Relaxed crystal structures

Sc4AlN3 (P63/mmc), relaxed in r2SCAN:
{"group": "P6_3/mmc", "cell": {"a": 3.194, "c": 24.895}, "sites": [["Sc", "4e", 0, 0, 0.1524], ["Sc", "4f", "1/3", "2/3", 0.0507], ["Al", "2c", "1/3", "2/3", 0.25], ["N", "2a", 0, 0, 0], ["N", "4f", "1/3", "2/3", 0.6063]]}

Sc4InN3 (P63/mmc), relaxed in PBEsol:
{"group": "P6_3/mmc", "cell": {"a": 3.199, "c": 25.059}, "sites": [["Sc", "4e", 0, 0, 0.1489], ["Sc", "4f", "1/3", "2/3", 0.0495], ["In", "2c", "1/3", "2/3", 0.25], ["N", "2a", 0, 0, 0], ["N", "4f", "1/3", "2/3", 0.6049]]}

Lu4InN3 (P63/mmc), relaxed in r2SCAN:
{"group": "P6_3/mmc", "cell": {"a": 3.381, "c": 26.198}, "sites": [["Lu", "4e", 0, 0, 0.1522], ["Lu", "4f", "1/3", "2/3", 0.0506], ["In", "2c", "1/3", "2/3", 0.25], ["N", "2a", 0, 0, 0], ["N", "4f", "1/3", "2/3", 0.606]]}
